Relaxed crystal structures

VMnSb2 (P-3m1), relaxed in r2SCAN:
{"group": "P-3m1", "cell": {"a": 4.041, "c": 6.016}, "sites": [["V", "1a", 0, 0, 0], ["Mn", "1b", 0, 0, 0.5], ["Sb", "2d", "1/3", "2/3", 0.2522]]}
